Relaxed structures: WS2 on HfNCl

In the stack, the two sheets are strained by up to about 3% to share a cell.

The stack (Cl6Hf6N6S8W4), relaxed in r2SCAN+rVV10:
30
Lattice="6.2604 0 0 -3.1302 5.4217 0 0 0 26.6994" pbc="T T F"
Cl 4.173 0 7.033
Cl 1.043 1.808 7.033
Cl -2.087 3.614 7.033
Hf 0 0 8.82
Hf 3.13 1.807 8.82
Hf 0 3.615 8.82
N 2.086 0 9.252
N -1.043 1.807 9.252
N 2.086 3.615 9.252
N -0.001 0 10.96
N 3.131 1.808 10.958
N -0.001 3.615 10.96
Hf 2.087 0.001 11.392
Hf -1.044 1.808 11.391
Hf 2.087 3.614 11.391
Cl 4.168 0.003 13.179
Cl 1.05 1.806 13.173
Cl 4.172 3.613 13.181
S 0.305 1.977 16.563
S 3.439 1.976 16.554
S -1.254 4.69 16.556
S 1.878 4.684 16.559
W 0.311 0.169 18.137
W 3.442 0.169 18.135
W -1.257 2.882 18.136
W 1.875 2.879 18.136
S 0.31 1.978 19.715
S 3.441 1.977 19.714
S -1.253 4.689 19.714
S 1.877 4.688 19.714
